Relaxed surfaces of SrBa3RaO9 (I4mm)

Miller indices refer to the conventional cell with roughly a = 3.8 Å, c = 98.6 Å. A slab's termination, or an adsorbate's site, needn't be the most stable one. Unless it was free, the lattice is the bulk crystal's, which may come from another functional.

A (001) slab (9 Ba, 27 O, 3 Ra and 3 Sr atoms), relaxed in r2SCAN with the first 32 atoms held:
42
Lattice="3.8172 0 0 0 3.8172 0 0 0 63.3368" pbc="T T F"
O 0 0 14.142
Ba 1.909 1.909 14.797
O 0 0 15.605
O 1.909 1.909 17.523
Ba 0 0 18.278
O 1.909 1.909 19.006
O 0 0 20.961
Ba 1.909 1.909 21.689
O 0 0 22.443
O 1.909 1.909 24.364
Ba 0 0 25.161
O 1.909 1.909 25.83
O 0 0 28.159
Sr 1.909 1.909 28.211
Sr 0 0 30.633
O 1.909 1.909 30.685
O 0 0 33.014
Ba 1.909 1.909 33.681
O 0 0 34.481
O 1.909 1.909 36.396
Ba 0 0 37.155
O 1.909 1.909 37.879
O 0 0 39.884
Ra 1.909 1.909 40.634
O 0 0 41.372
O 1.909 1.909 43.432
Ra 0 0 44.176
O 1.909 1.909 44.921
O 0 0 46.982
Ra 1.909 1.909 47.717
O 0 0 48.47
O 1.909 1.909 50.47
O 0 0 7.959
Ba 1.909 1.909 8.815
O 0 0 9.433
Sr 0 0 11.775
O 1.909 1.909 11.763
Ba 0 0 51.204
O 1.909 1.909 51.949
O 0 0 53.873
Ba 1.909 1.909 54.596
O 0 0 55.364

A (110) slab (36 Ba, 108 O, 12 Ra and 12 Sr atoms), relaxed in r2SCAN:
168
Lattice="5.3983 0 0 -2.6992 49.3375 0 0 0 24.0175" pbc="T T F"
Ra 2.699 28.859 7.829
Ra 0 32.397 7.814
Ra 2.699 35.929 7.831
O 0 28.095 7.884
O 0 29.588 7.857
O 2.699 31.641 7.866
O 2.699 33.134 7.866
O 0 35.185 7.855
O 0 36.678 7.885
O 0 2.356 8.034
Ba 2.699 3.076 8.011
O 2.699 5.75 8.003
Ba 0 6.527 8.032
O 2.699 7.236 8.025
O 0 9.188 7.997
Ba 2.699 9.935 8.019
O 0 10.675 8.05
O 2.699 12.618 8.03
Ba 0 13.482 8.017
Ba 2.699 21.874 8.021
O 0 22.712 8.025
O 2.699 24.624 8.049
Ba 0 25.398 8.009
O 2.699 26.11 7.982
O 2.699 38.661 7.996
Ba 0 39.408 8.007
O 2.699 40.144 8.042
O 0 42.056 7.985
Ba 2.699 42.824 8.014
O 2.699 45.515 8.039
Ba 0 46.467 8.018
O 0 3.826 8.058
O 2.699 14.09 8.052
O 0 21.241 8.058
O 0 43.543 8.079
O 2.699 46.982 8.094
O 0 16.377 8.272
Sr 2.699 16.476 8.252
Sr 0 18.858 8.253
O 2.699 18.941 8.275
O 0 49.154 8.291
Sr -2.699 49.331 8.333
O 0 31.647 10.55
O 0 33.133 10.547
O 2.699 2.374 10.598
O 2.699 3.839 10.618
O 0 5.756 10.638
O 0 7.237 10.649
O 2.699 9.176 10.621
Ba 0 9.904 10.646
O 2.699 10.656 10.648
O 0 12.565 10.626
O 2.699 22.775 10.629
O 0 24.69 10.647
Ba 2.699 25.458 10.635
O 0 26.17 10.62
O 2.699 28.148 10.567
Ra 0 28.908 10.609
O 2.699 29.634 10.559
Ra 2.699 32.396 10.6
O 2.699 35.147 10.563
Ra 0 35.885 10.608
O 2.699 36.634 10.567
O 0 38.612 10.627
Ba 2.699 39.341 10.643
O 0 40.091 10.645
O 2.699 42.039 10.616
Ba 0 42.756 10.636
O 0 45.461 10.641
O 0 0.145 10.716
Ba 0 3.025 10.681
Ba 2.699 6.498 10.654
Ba 2.699 13.325 10.658
O 0 14.03 10.663
O 2.699 16.403 10.697
O 0 18.921 10.697
O 2.699 21.309 10.669
Ba 0 22.029 10.659
O 2.699 43.517 10.666
Ba 2.699 46.132 10.663
O 0 46.928 10.7
Sr 0 16.409 10.753
Sr 2.699 18.93 10.753
Sr 0 49.322 10.755
O 2.699 0.145 13.302
Ba 2.699 3.025 13.337
O 0 16.403 13.32
Sr 2.699 16.409 13.264
Sr 0 18.93 13.264
O 2.699 18.921 13.32
O 0 21.309 13.348
O 2.699 46.928 13.317
Sr 2.699 49.322 13.263
O 0 2.374 13.419
O 0 3.839 13.399
O 2.699 5.756 13.379
Ba 0 6.498 13.363
O 2.699 7.237 13.368
O 0 9.176 13.397
Ba 2.699 9.904 13.371
O 0 10.656 13.369
O 2.699 12.565 13.392
Ba 0 13.325 13.359
O 2.699 14.03 13.354
Ba 2.699 22.029 13.358
O 0 22.775 13.388
O 2.699 24.69 13.37
Ba 0 25.458 13.382
O 2.699 26.17 13.397
Ra 2.699 28.908 13.409
Ra 0 32.396 13.418
Ra 2.699 35.885 13.41
O 2.699 38.612 13.391
Ba 0 39.341 13.375
O 2.699 40.091 13.373
O 0 42.039 13.401
Ba 2.699 42.756 13.382
O 0 43.517 13.352
O 2.699 45.461 13.376
Ba 0 46.132 13.354
O 0 28.148 13.45
O 0 29.634 13.458
O 2.699 31.647 13.468
O 2.699 33.133 13.471
O 0 35.147 13.455
O 0 36.634 13.451
O 2.699 16.377 15.745
O 0 18.941 15.742
O 2.699 49.154 15.726
Sr 0 49.331 15.685
Sr 0 16.476 15.766
Sr 2.699 18.858 15.764
O 2.699 43.543 15.939
O 0 46.982 15.924
O 2.699 2.356 15.983
Ba 0 3.076 16.007
O 2.699 3.826 15.96
O 0 5.75 16.015
Ba 2.699 6.527 15.986
O 0 7.236 15.992
O 2.699 9.188 16.02
Ba 0 9.935 15.998
O 2.699 10.675 15.968
O 0 12.618 15.987
Ba 2.699 13.482 16.001
O 0 14.09 15.966
O 2.699 21.241 15.96
Ba 0 21.874 15.997
O 2.699 22.712 15.992
O 0 24.624 15.968
Ba 2.699 25.398 16.008
O 0 26.11 16.036
O 0 38.661 16.021
Ba 2.699 39.408 16.011
O 0 40.144 15.976
O 2.699 42.056 16.032
Ba 0 42.824 16.003
O 0 45.515 15.979
Ba 2.699 46.467 15.999
O 2.699 28.095 16.133
O 2.699 36.678 16.133
Ra 0 28.859 16.189
O 2.699 29.588 16.16
O 0 31.641 16.152
Ra 2.699 32.397 16.204
O 0 33.134 16.152
O 2.699 35.185 16.162
Ra 0 35.929 16.187

A (001) slab (9 Ba, 27 O, 3 Ra and 3 Sr atoms), relaxed in r2SCAN with the first 32 atoms held:
42
Lattice="3.8172 0 0 0 3.8172 0 0 0 63.3369" pbc="T T F"
Sr 1.909 1.909 14.229
O 0 0 14.281
O 1.909 1.909 16.61
Ba 0 0 17.277
O 1.909 1.909 18.077
O 0 0 19.992
Ba 1.909 1.909 20.752
O 0 0 21.476
O 1.909 1.909 23.48
Ra 0 0 24.23
O 1.909 1.909 24.969
O 0 0 27.029
Ra 1.909 1.909 27.773
O 0 0 28.517
O 1.909 1.909 30.578
Ra 0 0 31.313
O 1.909 1.909 32.067
O 0 0 34.066
Ba 1.909 1.909 34.8
O 0 0 35.546
O 1.909 1.909 37.49
Ba 0 0 38.22
O 1.909 1.909 38.973
O 0 0 40.894
Ba 1.909 1.909 41.7
O 0 0 42.357
Sr 0 0 44.716
O 1.909 1.909 44.717
O 0 0 47.076
Ba 1.909 1.909 47.731
O 0 0 48.539
O 1.909 1.909 50.457
O 0 0 7.964
Ba 1.909 1.909 8.809
O 0 0 9.441
O 1.909 1.909 11.745
Sr 0 0 11.804
Ba 0 0 51.213
O 1.909 1.909 51.939
O 0 0 53.875
Ba 1.909 1.909 54.594
O 0 0 55.365

A (112) slab (36 Ba, 108 O, 12 Ra and 12 Sr atoms), relaxed in r2SCAN with the first 63 atoms held:
168
Lattice="5.3983 0 0 0 49.4112 0 0 0 26.588" pbc="T T F"
Ba 2.699 42.486 11.267
O 0 43.238 11.308
O 2.699 45.156 11.413
Ba 0 45.961 11.457
O 2.699 46.616 11.492
O 0 48.973 11.621
Sr 2.699 48.973 11.621
O 2.699 1.918 11.75
Ba 0 2.572 11.786
O 2.699 3.378 11.83
O 0 5.293 11.935
Ba 2.699 6.047 11.976
O 0 6.774 12.016
O 2.699 8.726 12.123
Ba 0 9.453 12.163
O 2.699 10.206 12.204
O 0 12.124 12.309
Ba 2.699 12.92 12.352
O 0 13.588 12.389
O 2.699 15.913 12.516
Sr 0 15.965 12.519
O 0 18.436 12.654
Sr 2.699 18.383 12.651
O 2.699 20.761 12.781
Ba 0 21.427 12.818
O 2.699 22.226 12.861
O 0 24.138 12.966
Ba 2.699 24.897 13.007
O 0 25.619 13.047
O 2.699 27.621 13.156
Ra 0 28.37 13.197
O 2.699 29.107 13.238
O 0 31.164 13.35
Ra 2.699 31.907 13.391
O 0 32.65 13.432
O 2.699 34.708 13.544
Ra 0 35.442 13.584
O 2.699 36.194 13.625
O 0 38.191 13.735
Ba 2.699 38.924 13.775
O 0 39.669 13.816
O 2.699 41.61 13.922
Ba 0 42.339 13.962
O 2.699 43.091 14.003
O 0 45.008 14.108
Ba 2.699 45.813 14.152
O 0 46.469 14.188
Sr 0 48.825 14.316
O 2.699 48.826 14.317
O 0 1.77 14.445
Ba 2.699 2.424 14.481
O 0 3.231 14.525
O 2.699 5.146 14.63
Ba 0 5.9 14.671
O 2.699 6.627 14.711
O 0 8.579 14.818
Ba 2.699 9.305 14.858
O 0 10.059 14.899
O 2.699 11.976 15.004
Ba 0 12.773 15.047
O 2.699 13.441 15.084
O 0 15.766 15.211
Sr 2.699 15.818 15.214
Ra 2.699 32.576 7.723
O 0 31.734 7.75
O 0 33.221 7.919
O 2.699 35.192 7.94
Ra 0 35.909 8.059
O 2.699 36.658 8.163
O 0 38.589 8.36
Ba 2.699 39.317 8.43
O 0 40.061 8.501
O 2.699 41.966 8.564
Ba 0 42.672 8.65
O 2.699 43.445 8.688
O 0 45.33 8.8
Ba 2.699 46.116 8.816
O 0 46.794 8.866
O 0 2.057 9.115
Ba 2.699 2.649 9.135
O 0 3.517 9.235
Sr 0 49.121 9.226
O 2.699 49.19 9.206
O 2.699 5.439 9.325
Ba 0 6.182 9.362
O 2.699 6.926 9.38
O 0 8.871 9.495
Ba 2.699 9.581 9.547
O 0 10.355 9.58
O 2.699 12.267 9.703
Ba 0 13.065 9.72
O 2.699 13.737 9.75
Sr 2.699 16.1 10.043
O 0 16.052 10.077
O 0 20.883 10.144
Sr 0 18.506 10.167
O 2.699 18.561 10.21
Ba 2.699 21.541 10.182
O 0 22.349 10.243
O 2.699 31.265 10.244
O 2.699 24.238 10.357
Ba 0 25.009 10.393
O 2.699 25.722 10.39
Ra 2.699 28.44 10.425
O 0 27.684 10.478
Ra 0 31.963 10.491
O 2.699 32.744 10.461
O 0 29.17 10.588
O 0 34.883 10.706
Ra 2.699 35.584 10.799
O 0 36.368 10.843
O 2.699 38.346 10.98
Ba 0 39.065 11.058
O 2.699 39.823 11.094
O 0 41.761 11.197
Sr 0 18.266 15.244
O 2.699 18.291 15.314
O 0 20.623 15.465
Ba 2.699 21.322 15.512
O 0 22.085 15.566
O 2.699 23.999 15.65
Ba 0 24.769 15.726
O 2.699 25.478 15.789
O 2.699 31.104 15.996
O 0 27.548 16.103
Ra 2.699 28.332 16.075
O 2.699 32.591 16.095
Ra 0 31.85 16.162
O 0 29.028 16.315
O 0 34.602 16.305
Ra 2.699 35.345 16.334
O 0 36.093 16.345
O 2.699 38.072 16.361
Ba 0 38.82 16.399
O 2.699 39.554 16.418
O 0 41.471 16.568
Ba 2.699 42.22 16.575
O 0 42.958 16.608
O 2.699 44.885 16.71
O 0 48.617 16.732
Sr 2.699 48.694 16.714
Ba 0 45.75 16.805
O 2.699 46.346 16.821
O 2.699 1.624 17.08
Ba 0 2.307 17.12
O 2.699 3.091 17.126
O 0 4.999 17.265
Ba 2.699 5.779 17.284
O 0 6.483 17.341
O 2.699 8.434 17.458
Ba 0 9.177 17.472
O 2.699 9.92 17.515
O 0 11.847 17.618
O 2.699 15.614 17.642
Ba 2.699 12.675 17.684
O 0 13.314 17.718
Sr 0 15.703 17.666
O 0 18.162 17.734
Sr 2.699 18.075 17.769
O 2.699 20.4 18.09
Ba 0 21.002 18.138
O 2.699 21.86 18.2
O 0 23.7 18.209
Ba 2.699 24.474 18.329
O 0 25.153 18.478
O 2.699 27.046 18.656
Ra 0 27.715 18.837
O 2.699 28.53 18.825

A (114) slab (36 Ba, 108 O, 12 Ra and 12 Sr atoms), relaxed in r2SCAN with the first 63 atoms held:
168
Lattice="5.3983 0 0 2.6992 49.6319 0 0 0 26.5635" pbc="T T F"
Ra 2.699 35.138 11.244
O 5.398 35.887 11.326
O 5.398 11.63 11.387
Ba 2.699 12.422 11.474
O 5.398 13.088 11.547
O 2.699 37.874 11.544
Ba 5.398 38.604 11.623
O 2.699 39.346 11.705
O 2.699 15.402 11.8
Sr 5.398 15.454 11.806
O 5.398 41.278 11.916
Ba 2.699 42.004 11.995
Sr 2.699 17.861 12.069
O 5.398 17.913 12.075
O 5.398 42.752 12.077
O 2.699 20.228 12.328
O 2.699 44.661 12.286
Ba 5.398 20.892 12.401
Ba 5.398 45.463 12.374
O 2.699 46.116 12.445
O 2.699 21.686 12.488
O 5.398 23.591 12.696
Sr 2.699 48.461 12.702
O 5.398 48.462 12.702
Ba 2.699 24.345 12.779
O 5.398 25.065 12.857
O 5.398 1.175 12.959
Ba 2.699 1.826 13.03
O 5.398 2.629 13.118
O 2.699 27.058 13.075
Ra 5.398 27.803 13.157
O 2.699 28.537 13.237
O 2.699 4.536 13.326
Ba 5.398 5.286 13.408
O 2.699 6.01 13.488
O 5.398 30.585 13.461
Ra 2.699 31.325 13.542
O 5.398 32.065 13.623
O 5.398 7.953 13.7
Ba 2.699 8.677 13.779
O 2.699 34.113 13.847
O 5.398 9.427 13.861
Ra 5.398 34.844 13.927
O 2.699 35.593 14.009
O 2.699 11.336 14.07
Ba 5.398 12.129 14.157
O 2.699 12.794 14.23
O 5.398 37.581 14.227
Ba 2.699 38.31 14.307
O 5.398 39.052 14.388
O 5.398 15.109 14.483
Sr 2.699 15.16 14.489
O 2.699 40.984 14.599
Ba 5.398 41.71 14.679
O 2.699 17.62 14.758
Sr 5.398 17.568 14.752
O 2.699 42.459 14.76
O 5.398 19.935 15.011
O 5.398 44.368 14.969
Ba 2.699 20.598 15.084
Ba 2.699 45.169 15.057
O 5.398 45.822 15.128
O 5.398 21.393 15.171
O 5.398 31.459 7.913
Ra 2.699 32.305 7.946
O 2.7 5.324 7.975
Ba 5.399 6.178 8.054
O 2.7 6.796 8.195
O 5.398 32.934 8.161
O 5.399 8.68 8.323
O 2.699 34.896 8.334
Ba 2.699 9.36 8.514
Ra 5.398 35.589 8.493
O 5.399 10.122 8.637
O 2.699 36.346 8.641
O 2.699 11.981 8.767
Ba 5.398 12.797 8.856
O 2.699 13.437 8.93
O 5.398 38.253 8.917
Ba 2.699 38.966 9.016
O 5.398 39.717 9.122
Sr 2.699 15.755 9.344
O 2.699 41.607 9.28
O 5.398 15.685 9.37
Ba 5.398 42.312 9.398
O 2.699 43.079 9.466
Sr 5.398 18.133 9.606
O 2.699 18.199 9.647
O 5.398 20.502 9.698
O 5.398 44.948 9.69
Ba 2.699 45.736 9.747
Ba 2.699 21.144 9.774
O 5.398 46.405 9.825
O 5.398 21.959 9.879
O 2.699 23.836 10.098
Ba 5.398 24.596 10.173
O 2.699 25.317 10.21
Sr 5.398 48.704 10.306
O 2.699 48.79 10.283
O 2.699 1.395 10.357
Ba 5.398 1.956 10.362
O 5.398 4.792 10.38
O 5.398 27.267 10.407
Ra 2.699 28.021 10.394
O 2.699 30.852 10.393
O 2.699 2.833 10.609
Ba 2.699 5.471 10.617
O 5.398 28.745 10.594
O 5.398 6.25 10.693
Ra 5.398 31.529 10.662
O 2.699 32.319 10.687
O 2.699 8.271 10.994
Ba 5.398 8.971 11.101
O 5.398 34.422 11.055
O 2.699 9.741 11.206
Sr 5.398 48.199 15.233
O 2.7 47.94 15.253
O 2.699 23.297 15.371
Ba 5.398 24.056 15.48
O 2.699 24.768 15.585
O 2.699 0.951 15.706
Ba 5.399 1.822 15.846
O 5.398 4.382 15.887
O 2.699 2.385 16.049
Ba 2.699 5.12 16.036
O 5.398 26.824 16.013
Ra 2.699 27.6 16.025
O 5.398 5.844 16.067
O 2.699 30.379 16.101
O 5.399 28.29 16.302
Ra 5.399 31.106 16.306
O 2.699 31.858 16.284
O 2.699 7.713 16.36
Ba 5.398 8.448 16.39
O 2.699 9.193 16.464
O 5.399 33.851 16.609
O 5.398 11.073 16.683
Ra 2.699 34.579 16.675
O 5.399 35.337 16.731
Ba 2.699 11.883 16.785
O 2.699 37.303 16.838
O 5.398 12.529 16.859
O 2.699 14.824 16.912
Ba 5.398 38.035 16.92
Sr 5.398 14.891 16.951
O 2.699 38.776 16.999
Sr 2.699 17.262 17.213
O 5.398 17.342 17.189
O 5.398 40.687 17.22
Ba 2.699 41.411 17.277
O 5.398 42.163 17.38
O 2.699 19.576 17.625
O 2.699 44.031 17.579
Sr 2.699 47.818 17.625
Ba 5.398 20.204 17.702
Ba 5.398 44.831 17.658
O 5.398 47.93 17.717
O 2.699 21.03 17.797
O 2.699 45.481 17.772
O 5.398 22.868 17.919
Ba 2.699 23.635 18.064
O 5.399 0.419 18.168
O 5.398 24.307 18.25
Ba 2.7 0.774 18.384
O 5.399 1.862 18.458
O 2.699 26.185 18.536
Ra 5.398 26.844 18.752
O 2.699 27.66 18.781

A (001) slab (18 Ba, 54 O, 6 Ra and 6 Sr atoms), relaxed in r2SCAN with the first 43 atoms held:
84
Lattice="3.8172 0 0 0 3.8172 0 0 0 112.6743" pbc="T T F"
O 1.909 1.909 30.685
O 0 0 33.014
Ba 1.909 1.909 33.681
O 0 0 34.481
O 1.909 1.909 36.396
Ba 0 0 37.155
O 1.909 1.909 37.879
O 0 0 39.884
Ra 1.909 1.909 40.634
O 0 0 41.372
O 1.909 1.909 43.432
Ra 0 0 44.176
O 1.909 1.909 44.921
O 0 0 46.982
Ra 1.909 1.909 47.717
O 0 0 48.47
O 1.909 1.909 50.47
Ba 0 0 51.204
O 1.909 1.909 51.95
O 0 0 53.893
Ba 1.909 1.909 54.624
O 0 0 55.377
O 1.909 1.909 57.297
Ba 0 0 58.104
O 1.909 1.909 58.76
O 0 0 61.121
Sr 1.909 1.909 61.12
O 1.909 1.909 63.48
Ba 0 0 64.135
O 1.909 1.909 64.943
O 0 0 66.861
Ba 1.909 1.909 67.615
O 0 0 68.343
O 1.909 1.909 70.298
Ba 0 0 71.026
O 1.909 1.909 71.781
O 0 0 73.701
Ba 1.909 1.909 74.499
O 0 0 75.168
Sr 0 0 77.548
O 1.909 1.909 77.496
O 0 0 80.022
Sr 1.909 1.909 79.97
O 0 0 7.959
Ba 1.909 1.909 8.815
O 0 0 9.433
Sr 0 0 11.775
O 1.909 1.909 11.763
O 0 0 14.142
Ba 1.909 1.909 14.797
O 0 0 15.605
O 1.909 1.909 17.523
Ba 0 0 18.278
O 1.909 1.909 19.006
O 0 0 20.961
Ba 1.909 1.909 21.689
O 0 0 22.443
O 1.909 1.909 24.364
Ba 0 0 25.161
O 1.909 1.909 25.83
O 0 0 28.159
Sr 1.909 1.909 28.211
Sr 0 0 30.633
O 1.909 1.909 82.351
Ba 0 0 83.018
O 1.909 1.909 83.818
O 0 0 85.734
Ba 1.909 1.909 86.493
O 0 0 87.217
O 1.909 1.909 89.222
Ra 0 0 89.971
O 1.909 1.909 90.71
O 0 0 92.77
Ra 1.909 1.909 93.514
O 0 0 94.258
O 1.909 1.909 96.319
Ra 0 0 97.055
O 1.909 1.909 97.808
O 0 0 99.807
Ba 1.909 1.909 100.542
O 0 0 101.287
O 1.909 1.909 103.211
Ba 0 0 103.934
O 1.909 1.909 104.701
